Relaxed structures: P-6m2 NbN(10-10) on Pm-3m TbHg(110)

9 cells of NbN(10-10) on 4 of TbHg(110), with [1-21-9] along [1-12]; the film is strained by +2.3% and −1.0% in the plane and −0.4% along its normal. The learned potential PET-MAD placed the film on the substrate, for up to three pairs of terminations. DFT then relaxed up to 6 Å on each side of the interface, with the rest of the substrate held and the rest of the film rigid, and the same atoms of each slab alone.

The interface (20 Hg, 45 N, 45 Nb and 20 Tb atoms), relaxed in r2SCAN+rVV10:
130
Lattice="7.3893 5.225 0 -7.3893 5.225 0 0 0 38.4" pbc="T T F"
Hg -1.853 2.604 7.428
Hg 1.842 2.604 7.428
Hg -1.853 7.829 7.428
Hg 1.842 7.829 7.428
Tb -3.698 5.214 7.454
Tb -0.003 5.214 7.454
Tb 3.691 5.214 7.454
Tb -0.003 10.439 7.454
Hg -5.544 5.221 10.031
Hg -1.85 5.221 10.031
Hg 1.845 5.221 10.031
Hg 5.54 5.221 10.031
Tb 0.003 2.603 10.058
Tb -3.692 7.827 10.058
Tb 0.002 7.827 10.058
Tb 3.697 7.827 10.058
Tb 0 0 12.666
Hg -1.847 2.612 12.666
Hg 1.847 2.612 12.666
Tb -3.695 5.225 12.666
Tb 0 5.225 12.666
Tb 3.695 5.225 12.666
Hg -1.847 7.838 12.666
Hg 1.847 7.838 12.666
Tb -0.017 2.598 15.222
Tb 3.716 2.635 15.224
Hg -1.846 5.228 15.187
Hg 1.847 5.197 15.206
Hg 5.544 5.229 15.228
Hg -5.539 5.261 15.207
Tb 3.678 7.809 15.302
Tb 0.02 7.871 15.303
Hg 1.851 2.619 17.628
Hg -1.889 2.632 17.71
Hg -1.801 7.833 17.713
Hg 1.849 7.846 17.782
Tb -0.005 5.212 17.859
Tb -3.684 5.251 17.856
Tb 0.029 0.066 18.01
Tb 3.672 5.175 18.014
N 1.004 1.409 20.009
N 2.715 3.851 20.01
N -1.41 3.224 20.09
N -3.88 4.953 20.063
N 0.209 5.532 20.064
N 4.292 6.085 20.059
N -2.26 7.262 20.094
N -0.574 9.623 20.061
N 1.859 7.855 20.155
Nb -3.476 2.916 20.744
Nb 0.639 3.486 20.74
Nb -4.31 6.999 20.739
Nb -0.195 7.569 20.745
Nb -1.034 1.194 20.777
Nb 4.753 4.066 20.779
Nb -5.934 4.651 20.791
Nb -1.836 5.243 20.776
Nb 2.263 5.834 20.791
N -0.186 2.342 22.462
N 3.904 2.918 22.462
N -2.657 4.078 22.465
N 1.448 4.652 22.463
N 5.554 5.243 22.477
N -5.118 5.833 22.462
N -1.013 6.407 22.466
N 3.098 6.986 22.48
N 0.621 8.724 22.48
Nb 0.218 0.309 23.315
Nb -2.246 2.051 23.309
Nb 1.859 2.63 23.301
Nb -4.706 3.791 23.312
Nb -0.602 4.37 23.307
Nb 3.501 4.951 23.316
Nb -3.069 6.116 23.307
Nb 1.036 6.695 23.312
Nb -1.424 8.435 23.31
N 1.04 1.469 25.009
N -1.424 3.21 25.009
N 2.682 3.791 25.009
N -3.887 4.952 25.009
N 0.218 5.533 25.009
N 4.324 6.113 25.009
N -2.245 7.274 25.009
N 1.861 7.855 25.009
N -0.603 9.597 25.009
Nb -1.017 1.179 25.851
Nb -3.48 2.921 25.851
Nb 0.625 3.502 25.851
Nb 4.73 4.082 25.851
Nb -5.943 4.663 25.851
Nb -1.838 5.243 25.851
Nb 2.267 5.824 25.851
Nb -4.301 6.985 25.851
Nb -0.196 7.565 25.851
N -0.196 2.341 27.553
N 3.909 2.922 27.553
N -2.659 4.083 27.553
N 1.446 4.664 27.553
N 5.551 5.244 27.553
N -5.123 5.825 27.553
N -1.017 6.405 27.553
N 3.088 6.986 27.553
N 0.625 8.728 27.553
Nb 0.214 0.309 28.404
Nb -2.249 2.051 28.404
Nb 1.856 2.631 28.404
Nb -4.713 3.793 28.404
Nb -0.607 4.373 28.404
Nb 3.498 4.954 28.404
Nb -3.071 6.115 28.404
Nb 1.035 6.695 28.404
Nb -1.428 8.437 28.404
N 1.036 1.47 30.097
N -1.427 3.211 30.097
N 2.678 3.792 30.097
N -3.89 4.953 30.097
N 0.215 5.534 30.097
N 4.32 6.114 30.097
N -2.248 7.275 30.097
N 1.857 7.856 30.097
N -0.606 9.597 30.097
Nb -1.015 1.185 30.907
Nb -3.478 2.926 30.907
Nb 0.627 3.507 30.907
Nb 4.732 4.087 30.907
Nb -5.941 4.668 30.907
Nb -1.836 5.248 30.907
Nb 2.269 5.829 30.907
Nb -4.299 6.99 30.907
Nb -0.194 7.571 30.907

The strained slab of P-6m2 NbN(10-10) alone (45 N and 45 Nb atoms), relaxed in r2SCAN+rVV10:
90
Lattice="7.3893 5.225 0 -7.3893 5.225 0 0 0 24" pbc="T T F"
N 1.039 1.469 6.64
N -1.424 3.211 6.64
N 2.681 3.791 6.64
N -3.887 4.952 6.64
N 0.218 5.533 6.64
N 4.323 6.114 6.64
N -2.245 7.275 6.64
N 1.86 7.855 6.64
N -0.603 9.597 6.64
Nb -1.014 1.179 7.221
Nb -3.477 2.921 7.221
Nb 0.628 3.501 7.221
Nb 4.733 4.082 7.221
Nb -5.94 4.663 7.221
Nb -1.835 5.243 7.221
Nb 2.27 5.824 7.221
Nb -4.298 6.985 7.221
Nb -0.193 7.565 7.221
N -0.193 2.34 8.981
N 3.912 2.921 8.981
N -2.656 4.082 8.981
N 1.449 4.662 8.981
N 5.555 5.243 8.981
N -5.119 5.823 8.981
N -1.014 6.404 8.981
N 3.091 6.984 8.981
N 0.628 8.726 8.981
Nb 0.218 0.308 9.809
Nb -2.245 2.05 9.809
Nb 1.86 2.63 9.809
Nb -4.708 3.791 9.809
Nb -0.603 4.372 9.809
Nb 3.502 4.952 9.809
Nb -3.066 6.114 9.809
Nb 1.039 6.694 9.809
Nb -1.424 8.436 9.809
N 1.04 1.469 11.514
N -1.423 3.211 11.514
N 2.682 3.791 11.514
N -3.886 4.952 11.514
N 0.219 5.533 11.514
N 4.324 6.113 11.514
N -2.244 7.274 11.514
N 1.861 7.855 11.514
N -0.602 9.597 11.514
Nb -1.016 1.179 12.356
Nb -3.479 2.921 12.356
Nb 0.626 3.502 12.356
Nb 4.731 4.082 12.356
Nb -5.942 4.663 12.356
Nb -1.837 5.243 12.356
Nb 2.268 5.824 12.356
Nb -4.3 6.985 12.356
Nb -0.195 7.566 12.356
N -0.196 2.342 14.058
N 3.909 2.922 14.058
N -2.659 4.083 14.058
N 1.446 4.664 14.058
N 5.551 5.245 14.058
N -5.122 5.825 14.058
N -1.017 6.406 14.058
N 3.088 6.986 14.058
N 0.625 8.728 14.058
Nb 0.214 0.309 14.909
Nb -2.249 2.051 14.909
Nb 1.856 2.632 14.909
Nb -4.712 3.793 14.909
Nb -0.607 4.373 14.909
Nb 3.498 4.954 14.909
Nb -3.07 6.115 14.909
Nb 1.035 6.696 14.909
Nb -1.428 8.437 14.909
N 1.037 1.47 16.602
N -1.426 3.211 16.602
N 2.679 3.792 16.602
N -3.89 4.953 16.602
N 0.216 5.534 16.602
N 4.321 6.114 16.602
N -2.248 7.275 16.602
N 1.858 7.856 16.602
N -0.605 9.598 16.602
Nb -1.015 1.185 17.411
Nb -3.478 2.926 17.411
Nb 0.627 3.507 17.411
Nb 4.732 4.088 17.411
Nb -5.941 4.668 17.411
Nb -1.836 5.249 17.411
Nb 2.269 5.829 17.411
Nb -4.299 6.99 17.411
Nb -0.194 7.571 17.411
